Relaxed structures from a DFT study of N on O's site in amorphous In-Zn oxide (In:Zn = 1:1)

They can include metastable forms and reference structures, such as a clean host or a free molecule. Learned potentials proposed many of the starting structures, and made any amorphous part.

A periodic cell (In36NO89Zn36, charge +1), relaxed in r2SCAN:
162
Lattice="12.8149 0 0 0 12.8149 0 0 0 12.8149" pbc="T T T"
O 11.226 11.988 0.449
O 3.03 9.119 0.518
In 5.212 12.637 0.59
In 9.719 10.491 0.691
O 1.202 11.537 0.663
O 6.413 1.556 0.781
Zn 4.928 8.978 0.786
O 8.862 3.772 1.065
Zn 7.566 5.198 1.213
O 5.733 10.72 1.18
Zn 11.712 1.949 1.325
In 4.6 5.543 1.279
O 0.658 6.381 1.324
O 3.827 3.491 1.455
O 11.587 3.887 1.479
O 8.291 6.968 1.477
In 10.425 7.201 1.564
In 8.292 0.883 1.661
O 5.557 7.452 1.752
Zn 2.222 10.276 1.817
Zn 12.694 12.284 1.846
O 10.758 9.161 1.957
In 2.284 2.049 2.073
O 8.692 11.719 2.093
O 0.359 1.272 2.35
O 4.06 0.825 2.351
O 10.114 1.507 2.471
In 5.499 2.554 2.497
O 6.175 4.619 2.455
Zn 6.992 10.92 2.642
Zn 1.6 7.309 2.72
In 9.836 3.632 2.931
In 12.697 4.966 2.867
Zn 7.241 7.81 2.874
O 3.372 6.305 2.951
O 10.719 5.935 3.122
O 1.063 9.141 3.058
O 7.194 1.607 3.376
O 1.531 3.554 3.353
Zn 4.549 7.796 3.436
Zn 11.961 9.652 3.431
O 3.523 10.741 3.36
O 12.019 11.608 3.462
Zn 10.381 12.774 3.708
O 7.589 9.46 3.757
Zn 4.243 12.572 4.011
O 11.551 3.538 4.127
Zn 0.143 2.16 4.243
N 3.961 9.499 4.178
O 0.885 6.155 4.305
O 6.073 11.812 4.253
O 8.48 4.528 4.369
In 2.81 4.835 4.373
O 4.644 3.662 4.497
In 6.346 5.001 4.468
O 6.202 7.109 4.457
Zn 9.756 6.145 4.732
Zn 2.104 9.555 4.657
O 1.567 0.914 4.86
O 11.473 0.874 5.119
In 7.29 0.489 5.181
O 11.176 9.744 5.232
In 9.13 9.886 5.198
O 9.122 12.204 5.155
In 0.172 12.266 5.297
In 5.716 10.004 5.359
O 4.359 0.817 5.732
O 9.166 7.687 5.705
O 1.112 10.526 5.911
Zn 11.248 3.545 6.024
Zn 5.067 2.642 6.105
O 7.088 2.353 6.219
O 2.779 5.648 6.296
O 10.227 5.212 6.435
In 0.589 5.899 6.407
Zn 2.518 1.046 6.494
O 0.248 3.833 6.473
In 8.455 3.942 6.508
O 6.678 5.261 6.524
In 7.168 7.415 6.461
O 7.476 9.75 6.505
Zn 12.376 9.477 6.713
In 10.37 0.331 6.865
O 4.596 10.695 7.028
O 10.05 2.404 7.094
O 12.333 7.551 7.172
O 5.342 8.104 7.17
Zn 3.651 7.198 7.27
Zn 2.638 10.504 7.304
Zn 4.931 12.537 7.279
O 6.936 12.732 7.252
O 12.489 0.425 7.547
In 10.298 7.017 7.595
Zn 0.258 2.343 7.746
O 2.383 8.619 7.664
O 2.249 2.642 7.793
O 9.81 11.383 7.811
Zn 7.876 11.178 7.88
O 2.464 12.38 7.856
O 5.084 3.059 8.015
Zn 2.603 4.593 8.089
Zn 5.596 4.972 8.153
O 8.212 6.885 8.219
In 6.883 1.841 8.444
Zn 5.349 9.55 8.461
O 12.748 10.139 8.545
O 8.188 3.757 8.582
O 1.035 5.759 8.573
O 3.936 5.888 8.739
O 5.001 0.561 9.042
In 1.014 7.941 9.045
O 10.169 8.652 9.045
In 0.736 12.189 9.074
O 8.781 0.962 9.297
In 3.458 1.886 9.28
In 9.943 2.706 9.273
O 7.189 9.998 9.344
O 12.054 2.99 9.364
O 10.624 5.883 9.447
Zn 8.223 8.423 9.398
In 10.85 10.568 9.402
Zn 12.355 5.019 9.533
In 8.361 5.46 9.86
O 6.204 5.496 9.979
O 4.625 10.198 10.171
O 1.63 1.018 10.268
Zn 4.758 12.152 10.411
O 11.701 12.227 10.455
O 6.663 2.268 10.613
O 3.694 3.395 10.64
In 4.464 6.654 10.688
O 2.643 7.782 10.679
Zn 7.748 0.463 10.84
Zn 5.55 3.863 10.847
O 0.025 7.61 10.848
O 1.427 10.988 10.784
In 10.733 7.608 10.896
O 8.561 7.244 10.976
In 0.499 2.551 11.14
O 9.345 3.865 11.056
O 0.198 4.636 11.449
In 2.976 9.761 11.373
In 6.554 10.082 11.386
O 6.43 12.142 11.541
O 10.866 9.71 11.585
Zn 10.652 0.456 11.793
O 5.709 8.117 11.825
In 12.557 10.859 12
Zn 2.022 0.107 12.102
In 1.28 6.45 12.133
O 3.737 12.136 12.063
O 11.568 2.132 12.187
In 7.763 2.923 12.275
O 8.872 0.995 12.382
Zn 3.187 3.526 12.431
In 10.928 4.314 12.39
O 3.354 5.661 12.353
O 6.298 4.576 12.606
O 10.786 6.371 12.582
Zn 7.558 7.652 12.573
O 8.109 9.555 12.643
O 1.875 2.033 12.778

A periodic cell (In36NO89Zn36, charge +1), relaxed in HSE06:
162
Lattice="12.8149 0 0 0 12.8149 0 0 0 12.8149" pbc="T T T"
O 11.215 11.968 0.443
O 3.052 9.153 0.485
In 5.238 12.63 0.578
In 9.708 10.493 0.703
O 1.188 11.541 0.656
O 6.417 1.537 0.785
Zn 4.945 8.996 0.774
O 8.812 3.72 1.119
Zn 7.545 5.171 1.225
O 5.741 10.737 1.202
Zn 11.699 1.978 1.345
In 4.574 5.551 1.309
O 0.696 6.339 1.309
O 8.274 6.949 1.45
O 3.828 3.499 1.461
O 11.552 3.915 1.474
In 10.389 7.191 1.556
In 8.293 0.906 1.671
O 5.53 7.456 1.754
Zn 2.223 10.27 1.797
Zn 12.684 12.295 1.838
O 10.749 9.144 1.927
In 2.285 2.062 2.069
O 8.683 11.742 2.072
O 0.363 1.282 2.337
O 4.053 0.849 2.359
O 10.106 1.511 2.494
In 5.502 2.55 2.474
O 6.143 4.617 2.466
Zn 1.584 7.29 2.72
Zn 7.001 10.928 2.669
In 9.831 3.634 2.939
In 12.687 4.961 2.863
Zn 7.228 7.801 2.856
O 3.367 6.308 2.977
O 1.061 9.132 3.036
O 10.718 5.954 3.119
O 1.534 3.559 3.35
O 7.157 1.578 3.382
Zn 11.944 9.652 3.412
O 3.536 10.721 3.367
Zn 4.557 7.794 3.46
O 12.021 11.607 3.456
O 7.661 9.443 3.701
Zn 10.376 12.775 3.729
Zn 4.263 12.582 4.003
O 11.549 3.537 4.117
Zn 0.145 2.155 4.239
N 3.962 9.517 4.178
O 0.867 6.138 4.301
O 6.075 11.796 4.29
O 8.475 4.514 4.37
In 2.807 4.832 4.375
O 4.64 3.69 4.526
In 6.346 4.994 4.472
O 6.221 7.093 4.452
Zn 2.092 9.559 4.629
Zn 9.751 6.135 4.736
O 1.55 0.907 4.876
O 11.481 0.852 5.138
In 7.293 0.482 5.195
O 11.156 9.732 5.218
In 9.121 9.862 5.173
O 9.117 12.209 5.175
In 0.174 12.255 5.278
In 5.674 10.011 5.399
O 4.346 0.82 5.742
O 9.16 7.678 5.715
O 1.099 10.521 5.892
Zn 11.236 3.55 6.019
Zn 5.078 2.633 6.108
O 7.1 2.345 6.228
O 2.76 5.657 6.284
O 10.206 5.205 6.438
In 0.585 5.89 6.4
Zn 2.506 1.037 6.506
O 0.225 3.842 6.492
In 8.447 3.939 6.516
O 6.688 5.262 6.52
In 7.169 7.411 6.454
O 7.466 9.756 6.466
Zn 12.368 9.462 6.703
In 10.386 0.335 6.882
O 10.045 2.4 7.095
O 5.343 8.124 7.125
O 4.572 10.706 7.052
O 12.324 7.529 7.156
Zn 3.653 7.204 7.271
Zn 2.607 10.505 7.313
Zn 4.922 12.549 7.29
O 6.924 12.736 7.263
O 12.478 0.443 7.578
In 10.293 7.006 7.593
O 2.375 8.614 7.682
Zn 0.254 2.353 7.77
O 2.254 2.648 7.807
Zn 7.887 11.177 7.855
O 9.815 11.413 7.851
O 2.431 12.374 7.863
O 5.104 3.057 8.023
Zn 2.612 4.608 8.077
Zn 5.616 4.967 8.164
O 8.21 6.887 8.212
In 6.885 1.838 8.45
Zn 5.351 9.553 8.455
O 12.748 10.152 8.53
O 8.198 3.775 8.588
O 1.036 5.755 8.562
O 3.956 5.899 8.737
In 1.022 7.907 9.038
O 10.191 8.648 9.033
O 4.974 0.573 9.054
In 0.725 12.198 9.085
O 8.773 0.99 9.303
In 3.456 1.905 9.291
In 9.933 2.718 9.268
O 7.185 9.979 9.321
O 12.034 2.995 9.385
O 10.628 5.89 9.441
Zn 8.253 8.424 9.389
In 10.871 10.56 9.399
Zn 12.357 5.018 9.528
In 8.368 5.471 9.857
O 6.211 5.504 9.994
O 4.621 10.193 10.179
O 1.624 1.03 10.276
Zn 4.758 12.148 10.416
O 11.707 12.221 10.463
O 6.688 2.271 10.615
O 3.71 3.396 10.648
In 4.474 6.644 10.695
O 2.653 7.76 10.682
O 0.04 7.561 10.825
O 1.427 10.976 10.784
Zn 7.747 0.479 10.858
Zn 5.568 3.855 10.856
In 10.752 7.608 10.887
O 8.587 7.243 10.965
In 0.49 2.541 11.147
O 9.364 3.883 11.068
In 2.966 9.741 11.342
O 0.21 4.623 11.447
In 6.567 10.077 11.352
O 6.44 12.12 11.526
O 10.903 9.699 11.557
Zn 10.659 0.461 11.811
O 5.723 8.127 11.812
In 12.556 10.869 11.994
Zn 2.029 0.119 12.113
In 1.291 6.433 12.126
O 3.753 12.195 12.07
O 11.576 2.139 12.201
In 7.788 2.93 12.269
O 8.876 1.008 12.392
Zn 3.19 3.53 12.434
In 10.965 4.333 12.368
O 3.374 5.668 12.362
Zn 7.574 7.666 12.549
O 6.319 4.544 12.606
O 10.801 6.382 12.581
O 8.129 9.573 12.602
O 1.869 2.053 12.784

A periodic cell (In36NO89Zn36, net moment 1 μB), relaxed in r2SCAN:
162
Lattice="12.8149 0 0 0 12.8149 0 0 0 12.8149" pbc="T T T"
O 1.847 2.092 0.026
O 11.153 11.937 0.343
O 1.138 11.589 0.459
O 3.013 9.249 0.602
In 5.207 12.63 0.616
In 9.688 10.44 0.669
O 6.467 1.528 0.774
Zn 4.891 8.955 0.879
O 8.902 3.737 1.081
Zn 7.605 5.16 1.257
In 4.641 5.507 1.298
O 0.654 6.412 1.331
O 5.58 10.73 1.339
Zn 11.809 1.964 1.367
O 3.858 3.483 1.478
O 11.617 3.881 1.499
O 8.303 6.939 1.479
In 10.441 7.149 1.548
Zn 12.599 12.319 1.617
In 8.353 0.858 1.664
O 5.557 7.435 1.827
Zn 2.151 10.477 1.808
O 10.748 9.109 1.907
O 8.639 11.676 2.04
In 2.315 2.04 2.147
O 4.128 0.875 2.331
O 0.41 1.179 2.4
O 10.188 1.462 2.487
In 5.55 2.526 2.47
O 6.217 4.575 2.49
Zn 1.665 7.311 2.726
Zn 6.957 10.935 2.668
In 12.714 4.992 2.877
O 3.381 6.212 2.95
Zn 7.29 7.815 2.881
In 9.872 3.581 2.951
O 1.12 9.122 3.009
O 10.721 5.909 3.132
O 12.027 11.504 3.213
O 1.516 3.592 3.324
Zn 12.023 9.552 3.35
O 7.259 1.604 3.374
O 2.532 11.525 3.452
Zn 4.667 7.511 3.613
Zn 10.52 12.728 3.718
O 7.568 9.472 3.784
Zn 4.075 12.638 4.043
O 11.564 3.524 4.174
O 0.907 6.161 4.319
O 5.962 11.84 4.257
Zn 0.169 2.222 4.366
O 8.545 4.458 4.4
In 2.805 4.802 4.417
Zn 2.362 9.751 4.45
O 4.642 3.646 4.545
In 6.418 4.859 4.521
O 6.411 6.952 4.46
N 4.114 9.057 4.511
In 0.701 12.205 4.557
Zn 9.758 6.13 4.745
O 1.745 1.18 4.83
O 11.812 0.63 5.07
O 11.189 9.674 5.11
O 9.178 12.234 5.094
In 7.309 0.475 5.173
In 9.165 9.888 5.188
In 5.772 10.035 5.384
O 9.19 7.684 5.712
O 4.345 0.821 5.796
O 1.193 10.539 5.782
Zn 5.058 2.618 6.149
Zn 11.294 3.623 6.082
O 7.087 2.342 6.211
O 2.806 5.679 6.323
In 0.631 5.989 6.425
O 0.302 3.904 6.491
In 8.504 3.885 6.534
O 10.234 5.228 6.468
In 7.197 7.371 6.467
O 7.523 9.758 6.516
Zn 2.482 1.074 6.56
O 6.719 5.204 6.574
Zn 12.446 9.563 6.56
In 10.632 0.278 6.758
O 10.105 2.351 7.026
O 4.602 10.674 7.054
O 12.353 7.63 7.151
Zn 2.613 10.521 7.232
O 6.933 12.72 7.239
Zn 3.668 7.227 7.314
O 5.412 8.033 7.286
Zn 4.926 12.521 7.294
In 10.33 7.06 7.584
O 9.848 11.397 7.701
Zn 0.283 2.456 7.818
O 2.441 8.66 7.76
O 12.414 0.658 7.852
O 2.267 2.7 7.874
Zn 7.92 11.204 7.873
O 2.456 12.399 7.852
O 5.116 3.039 8.062
Zn 2.587 4.645 8.134
Zn 5.61 4.966 8.182
O 8.243 6.86 8.223
O 12.722 10.189 8.422
In 6.904 1.809 8.46
Zn 5.346 9.544 8.482
O 8.253 3.696 8.598
O 1.037 5.842 8.598
O 3.953 5.886 8.782
O 10.147 8.672 9.028
O 5.014 0.533 9.067
In 0.984 8.064 9.067
In 0.739 12.205 9.066
In 9.988 2.607 9.248
O 8.763 0.909 9.344
In 3.502 1.898 9.314
O 7.21 10.016 9.349
In 10.84 10.583 9.309
O 12.043 3.096 9.426
Zn 8.204 8.409 9.376
O 10.632 5.93 9.45
Zn 12.369 5.098 9.576
In 8.404 5.433 9.852
O 6.238 5.473 10.003
O 4.637 10.175 10.213
O 1.657 1.013 10.32
Zn 4.762 12.134 10.44
O 11.689 12.189 10.425
O 6.664 2.25 10.635
O 1.375 10.774 10.623
O 3.716 3.384 10.696
In 4.463 6.64 10.724
O 2.634 7.77 10.774
Zn 7.722 0.439 10.893
Zn 5.569 3.857 10.883
In 10.704 7.617 10.897
O 0.001 7.663 10.859
O 8.536 7.242 10.972
In 0.522 2.58 11.144
O 9.376 3.833 11.051
In 2.973 9.777 11.425
In 6.541 10.028 11.377
O 0.231 4.665 11.478
O 10.785 9.689 11.563
O 6.423 12.091 11.6
Zn 10.662 0.454 11.755
O 5.673 8.082 11.884
In 12.527 10.786 11.888
In 1.291 6.491 12.143
O 3.716 12.157 12.069
Zn 2.031 0.2 12.15
O 11.614 2.105 12.218
In 7.795 2.912 12.275
O 8.9 1.001 12.38
In 10.946 4.278 12.396
O 3.373 5.653 12.392
Zn 3.165 3.553 12.476
O 6.331 4.571 12.64
O 10.769 6.332 12.557
Zn 7.534 7.602 12.583
O 8.017 9.518 12.719

A periodic cell (In36NO89Zn36, net moment 1 μB), relaxed in HSE06:
162
Lattice="12.8149 0 0 0 12.8149 0 0 0 12.8149" pbc="T T T"
O 1.843 2.112 0.021
O 11.148 11.929 0.347
O 1.123 11.609 0.454
O 3.028 9.29 0.561
In 5.22 12.626 0.611
In 9.688 10.442 0.67
O 6.47 1.507 0.776
Zn 4.894 8.967 0.866
O 8.861 3.704 1.129
Zn 7.583 5.141 1.275
In 4.617 5.51 1.326
O 0.7 6.363 1.312
O 5.596 10.741 1.337
Zn 11.782 1.989 1.37
O 3.86 3.488 1.479
O 11.585 3.906 1.49
O 8.279 6.93 1.464
In 10.397 7.143 1.548
Zn 12.598 12.327 1.627
In 8.351 0.869 1.673
O 5.527 7.435 1.827
Zn 2.143 10.485 1.784
O 10.728 9.095 1.893
O 8.629 11.687 2.014
In 2.312 2.055 2.13
O 4.117 0.898 2.332
O 0.403 1.205 2.376
In 5.555 2.52 2.44
O 10.176 1.464 2.504
O 6.186 4.569 2.505
Zn 1.645 7.292 2.726
Zn 6.962 10.945 2.683
In 12.709 4.98 2.868
Zn 7.262 7.808 2.873
In 9.866 3.58 2.958
O 3.376 6.208 2.976
O 1.115 9.111 2.984
O 10.724 5.926 3.13
O 12.036 11.509 3.222
O 1.522 3.589 3.324
Zn 12.008 9.555 3.335
O 7.229 1.584 3.374
O 2.523 11.525 3.441
Zn 4.671 7.494 3.638
Zn 10.517 12.727 3.741
O 7.582 9.463 3.766
Zn 4.065 12.652 4.037
O 11.564 3.518 4.158
Zn 0.159 2.19 4.331
O 0.886 6.14 4.313
O 5.961 11.84 4.276
O 8.542 4.444 4.403
In 2.8 4.795 4.421
Zn 2.353 9.75 4.416
In 6.419 4.848 4.528
O 6.418 6.934 4.463
N 4.127 9.066 4.522
O 4.636 3.679 4.585
In 0.7 12.185 4.573
Zn 9.755 6.12 4.748
O 1.721 1.152 4.843
O 11.81 0.608 5.09
O 11.167 9.664 5.101
O 9.165 12.231 5.106
In 7.311 0.473 5.18
In 9.151 9.865 5.168
In 5.767 10.051 5.398
O 9.178 7.674 5.719
O 4.332 0.825 5.805
O 1.192 10.519 5.772
Zn 11.285 3.623 6.066
O 7.103 2.335 6.219
Zn 5.071 2.609 6.155
O 2.784 5.688 6.312
In 0.623 5.976 6.414
O 0.277 3.913 6.518
In 8.501 3.883 6.541
O 10.22 5.223 6.469
In 7.196 7.359 6.469
Zn 12.441 9.549 6.549
O 7.523 9.768 6.495
Zn 2.475 1.067 6.569
O 6.732 5.2 6.573
In 10.641 0.288 6.779
O 10.106 2.352 7.031
O 12.344 7.607 7.138
O 4.599 10.677 7.058
Zn 2.602 10.51 7.235
O 6.926 12.728 7.246
Zn 3.673 7.226 7.331
O 5.422 8.03 7.279
Zn 4.92 12.527 7.302
In 10.323 7.05 7.585
O 9.859 11.431 7.741
Zn 0.282 2.463 7.841
O 2.437 8.651 7.783
O 12.418 0.66 7.866
O 2.275 2.701 7.881
Zn 7.933 11.209 7.856
O 2.434 12.382 7.852
O 5.14 3.035 8.072
Zn 2.589 4.657 8.118
Zn 5.63 4.959 8.197
O 8.247 6.865 8.222
O 12.728 10.186 8.417
In 6.909 1.807 8.465
Zn 5.361 9.551 8.474
O 8.265 3.715 8.603
O 1.034 5.839 8.584
O 3.967 5.881 8.788
In 0.971 8.029 9.042
O 10.169 8.671 9.024
O 4.992 0.543 9.075
In 0.739 12.209 9.07
In 9.979 2.626 9.245
In 3.508 1.919 9.319
O 7.211 10.004 9.339
In 10.865 10.575 9.306
O 8.761 0.943 9.351
O 12.025 3.096 9.443
O 10.635 5.939 9.447
Zn 8.232 8.412 9.378
Zn 12.37 5.097 9.569
In 8.412 5.444 9.851
O 6.247 5.48 10.019
O 4.634 10.175 10.218
O 1.65 1.032 10.316
Zn 4.762 12.135 10.448
O 11.69 12.182 10.427
O 6.694 2.257 10.639
O 1.379 10.791 10.636
O 3.737 3.381 10.702
In 4.474 6.628 10.731
O 0.017 7.615 10.83
O 2.644 7.742 10.782
Zn 7.72 0.46 10.912
Zn 5.59 3.85 10.895
In 10.724 7.619 10.894
O 8.564 7.238 10.967
In 0.512 2.572 11.147
O 9.391 3.858 11.067
In 2.962 9.747 11.383
In 6.548 10.033 11.357
O 0.24 4.654 11.472
O 10.829 9.68 11.552
O 6.432 12.08 11.588
Zn 10.666 0.458 11.771
O 5.684 8.095 11.867
In 12.529 10.811 11.888
Zn 2.035 0.213 12.146
In 1.305 6.476 12.132
O 3.734 12.226 12.077
O 11.616 2.115 12.22
In 7.822 2.923 12.276
O 8.903 1.015 12.393
In 10.981 4.304 12.374
O 3.397 5.655 12.397
Zn 3.17 3.558 12.473
O 6.349 4.541 12.646
O 10.787 6.349 12.565
Zn 7.545 7.619 12.561
O 8.044 9.533 12.671

A periodic cell (In36NO89Zn36, charge -1), relaxed in r2SCAN:
162
Lattice="12.8149 0 0 0 12.8149 0 0 0 12.8149" pbc="T T T"
O 1.845 2.074 0.038
O 1.131 11.564 0.441
O 11.123 11.911 0.363
O 3.008 9.254 0.601
In 5.192 12.655 0.589
O 6.447 1.557 0.766
In 9.717 10.374 0.815
Zn 4.885 8.949 0.862
O 8.904 3.753 1.058
Zn 7.607 5.19 1.223
In 4.65 5.525 1.293
O 0.612 6.435 1.349
O 5.602 10.738 1.262
Zn 11.808 1.93 1.378
O 3.843 3.498 1.512
O 11.636 3.842 1.494
O 8.315 6.96 1.456
In 10.479 7.19 1.526
Zn 12.597 12.295 1.595
In 8.333 0.865 1.657
Zn 2.132 10.464 1.812
O 5.547 7.459 1.855
O 8.602 11.689 2.044
In 2.299 2.027 2.164
O 4.124 0.876 2.314
O 10.513 9.064 2.272
O 0.411 1.142 2.399
O 10.166 1.474 2.481
In 5.536 2.548 2.477
O 6.233 4.592 2.478
Zn 1.657 7.32 2.737
Zn 6.921 10.945 2.658
In 9.868 3.606 2.936
In 12.697 4.982 2.871
O 3.364 6.224 2.905
Zn 7.314 7.825 2.875
O 1.098 9.127 3.016
O 10.694 5.885 3.099
O 12.025 11.496 3.202
O 1.511 3.594 3.329
O 7.221 1.591 3.366
Zn 12.019 9.544 3.445
O 2.575 11.481 3.445
Zn 4.644 7.562 3.622
Zn 10.549 12.754 3.704
O 7.538 9.495 3.77
Zn 4.063 12.654 4.035
O 11.555 3.511 4.156
O 0.884 6.162 4.302
O 5.915 11.81 4.254
Zn 0.207 2.26 4.439
O 8.552 4.474 4.4
In 2.821 4.823 4.38
Zn 2.451 9.676 4.432
O 4.66 3.67 4.534
In 6.432 4.906 4.512
O 6.472 6.983 4.465
In 0.735 12.187 4.517
Zn 9.768 6.173 4.732
O 1.793 1.166 4.775
N 4.008 8.718 4.95
O 9.164 12.288 5.034
O 11.863 0.63 5.074
In 7.274 0.475 5.164
O 11.186 9.757 5.192
In 9.146 9.907 5.168
In 5.663 9.983 5.334
O 9.223 7.72 5.721
O 1.246 10.542 5.735
O 4.378 0.846 5.783
Zn 11.275 3.643 6.059
O 7.093 2.36 6.206
Zn 5.074 2.662 6.157
O 2.827 5.727 6.276
O 0.321 3.826 6.39
In 0.622 5.94 6.391
Zn 2.512 1.115 6.521
In 8.504 3.921 6.525
O 10.263 5.265 6.456
In 7.209 7.423 6.494
Zn 12.549 9.536 6.537
O 7.448 9.736 6.471
O 6.735 5.235 6.575
Zn 3.711 7.59 6.646
In 10.598 0.306 6.7
O 10.093 2.372 6.99
O 12.395 7.62 7.133
O 4.618 10.649 7.111
Zn 2.602 10.554 7.221
O 6.915 12.74 7.221
Zn 4.917 12.509 7.28
O 9.722 11.408 7.545
In 10.379 7.102 7.597
O 5.456 7.808 7.56
O 2.471 8.686 7.744
Zn 0.269 2.472 7.824
O 2.26 2.704 7.836
Zn 7.802 11.167 7.847
O 2.45 12.446 7.819
O 12.298 0.705 7.941
O 5.111 3.108 8.06
Zn 2.664 4.66 8.06
Zn 5.545 5.153 8.142
O 8.323 6.925 8.225
O 12.723 10.397 8.28
In 6.899 1.851 8.435
O 1.019 5.717 8.53
Zn 5.296 9.449 8.524
O 8.288 3.711 8.584
O 3.885 5.835 8.902
O 5.008 0.557 9.041
In 0.738 12.238 9.045
In 1.263 7.802 9.092
In 10.845 10.679 9.058
In 10.004 2.599 9.229
O 10.221 8.743 9.162
O 8.767 0.915 9.313
In 3.501 1.926 9.283
O 12.044 3.12 9.432
O 10.641 5.947 9.445
Zn 8.249 8.435 9.435
O 7.211 10.011 9.365
Zn 12.37 5.12 9.644
In 8.433 5.448 9.828
O 6.282 5.507 9.978
O 4.63 10.191 10.234
O 1.631 1.01 10.312
Zn 4.755 12.15 10.405
O 11.542 12.053 10.463
O 6.673 2.272 10.6
O 1.323 10.786 10.614
In 4.496 6.666 10.715
O 3.76 3.292 10.757
Zn 5.573 3.895 10.799
O 0.062 7.447 10.753
O 2.674 7.808 10.818
Zn 7.72 0.464 10.862
In 10.766 7.589 10.944
O 9.372 3.82 11.037
O 8.583 7.233 10.983
In 0.51 2.566 11.161
In 2.949 9.844 11.44
In 6.537 10.07 11.399
O 0.239 4.625 11.518
O 6.405 12.137 11.573
Zn 10.609 0.406 11.783
O 5.7 8.097 11.895
In 12.485 10.719 11.897
O 3.698 12.158 12.043
Zn 2.006 0.191 12.149
O 11.602 2.048 12.217
In 1.305 6.442 12.189
O 11.017 9.314 12.164
In 7.762 2.931 12.263
O 8.866 1.021 12.378
In 10.907 4.225 12.417
O 3.367 5.646 12.395
Zn 3.184 3.53 12.503
O 6.313 4.589 12.623
O 10.783 6.272 12.584
Zn 7.575 7.645 12.568
O 8.078 9.559 12.656

A periodic cell (In36NO89Zn36, charge -1), relaxed in HSE06:
162
Lattice="12.8149 0 0 0 12.8149 0 0 0 12.8149" pbc="T T T"
O 1.846 2.055 0.022
O 1.133 11.579 0.44
O 11.139 11.899 0.357
O 3.092 9.386 0.595
In 5.2 12.663 0.575
O 6.436 1.561 0.781
In 9.771 10.367 0.799
Zn 4.936 8.986 0.866
O 8.862 3.781 1.063
Zn 7.564 5.22 1.209
O 5.689 10.778 1.234
In 4.622 5.507 1.333
Zn 11.755 1.944 1.402
O 0.594 6.377 1.425
O 8.334 6.974 1.439
O 3.833 3.486 1.52
O 11.584 3.857 1.495
In 10.498 7.15 1.519
Zn 12.609 12.291 1.61
In 8.309 0.859 1.666
O 5.538 7.449 1.842
Zn 2.119 10.474 1.821
O 8.644 11.695 2.025
In 2.271 2.007 2.139
O 10.556 9.036 2.209
O 4.1 0.879 2.304
O 0.383 1.16 2.375
O 10.115 1.483 2.498
In 5.515 2.535 2.494
O 6.212 4.58 2.474
Zn 6.962 10.979 2.677
Zn 1.627 7.29 2.799
In 9.829 3.609 2.931
In 12.672 4.925 2.909
O 3.368 6.212 2.934
Zn 7.312 7.829 2.862
O 1.093 9.109 3.011
O 10.688 5.881 3.11
O 12.017 11.5 3.209
O 1.515 3.554 3.336
O 7.174 1.56 3.383
Zn 11.999 9.548 3.455
O 2.548 11.488 3.459
Zn 4.661 7.554 3.611
Zn 10.514 12.746 3.725
O 7.558 9.501 3.754
Zn 4.029 12.675 4.038
O 11.52 3.479 4.136
O 0.91 6.087 4.306
O 5.897 11.816 4.261
O 8.515 4.442 4.399
In 2.822 4.789 4.368
O 6.479 6.981 4.448
Zn 2.448 9.688 4.415
Zn 0.195 2.236 4.473
O 4.667 3.671 4.534
In 6.419 4.915 4.503
In 0.693 12.142 4.567
Zn 9.753 6.15 4.74
O 1.752 1.102 4.796
N 4.035 8.75 4.905
O 11.829 0.604 5.093
O 9.118 12.29 5.057
In 7.24 0.479 5.198
O 11.158 9.786 5.198
In 9.132 9.892 5.166
In 5.653 10.015 5.326
O 9.2 7.713 5.702
O 1.24 10.489 5.734
O 4.367 0.865 5.798
Zn 11.216 3.628 6.039
Zn 5.031 2.699 6.203
O 7.045 2.359 6.275
O 0.273 3.777 6.336
O 2.871 5.686 6.268
In 0.63 5.883 6.381
Zn 2.496 1.082 6.529
In 8.445 3.931 6.544
O 10.185 5.225 6.459
In 7.224 7.426 6.475
Zn 3.707 7.638 6.547
Zn 12.558 9.443 6.55
O 7.418 9.712 6.456
O 6.709 5.263 6.56
In 10.586 0.313 6.728
O 12.283 7.511 6.888
O 10.042 2.368 6.997
O 4.611 10.598 7.13
O 6.859 12.725 7.227
Zn 2.559 10.482 7.258
Zn 4.862 12.482 7.288
In 10.38 7.063 7.578
O 5.441 7.681 7.576
O 9.694 11.452 7.597
O 2.418 8.585 7.699
Zn 0.241 2.516 7.843
O 2.245 2.661 7.814
Zn 7.785 11.168 7.83
O 2.467 12.394 7.814
O 12.291 0.738 7.94
Zn 2.786 4.591 8.004
O 5.006 3.287 8.078
Zn 5.467 5.46 8.138
O 8.335 6.948 8.222
O 12.69 10.518 8.183
In 6.843 1.894 8.445
O 1.038 5.553 8.454
Zn 5.338 9.398 8.514
O 8.257 3.76 8.603
O 4.979 0.641 9.013
In 10.865 10.681 9.039
In 0.735 12.268 9.003
O 3.684 5.987 9.076
In 9.966 2.643 9.216
In 1.836 7.368 9.205
O 10.312 8.73 9.153
O 8.715 0.986 9.294
In 3.453 1.958 9.306
O 7.228 9.965 9.342
O 10.669 5.949 9.433
O 11.998 3.124 9.457
Zn 8.357 8.45 9.46
Zn 12.409 5.138 9.683
In 8.434 5.485 9.826
O 6.232 5.597 9.973
O 4.674 10.226 10.22
O 1.616 1.042 10.286
Zn 4.808 12.184 10.363
O 11.503 12.052 10.462
O 6.652 2.31 10.602
O 1.359 10.91 10.622
O 3.743 3.333 10.749
Zn 5.562 3.923 10.719
O 0.254 7.194 10.683
Zn 7.728 0.515 10.862
In 4.576 6.695 10.892
In 10.923 7.569 10.901
O 2.859 7.921 10.942
O 8.681 7.224 10.982
O 9.338 3.853 11.051
In 0.455 2.519 11.173
In 2.985 9.958 11.442
In 6.579 10.108 11.37
O 6.425 12.159 11.543
O 0.217 4.539 11.572
Zn 10.582 0.399 11.802
O 5.802 8.155 11.931
In 12.51 10.768 11.869
O 3.735 12.224 12.004
Zn 2.006 0.177 12.113
O 11.154 9.278 12.117
O 11.565 2.039 12.236
In 7.728 2.96 12.274
In 1.245 6.309 12.298
O 8.844 1.056 12.393
In 10.881 4.223 12.415
O 3.335 5.652 12.45
Zn 3.196 3.498 12.507
Zn 7.686 7.713 12.544
O 8.189 9.622 12.544
O 6.281 4.624 12.595
O 10.879 6.282 12.571
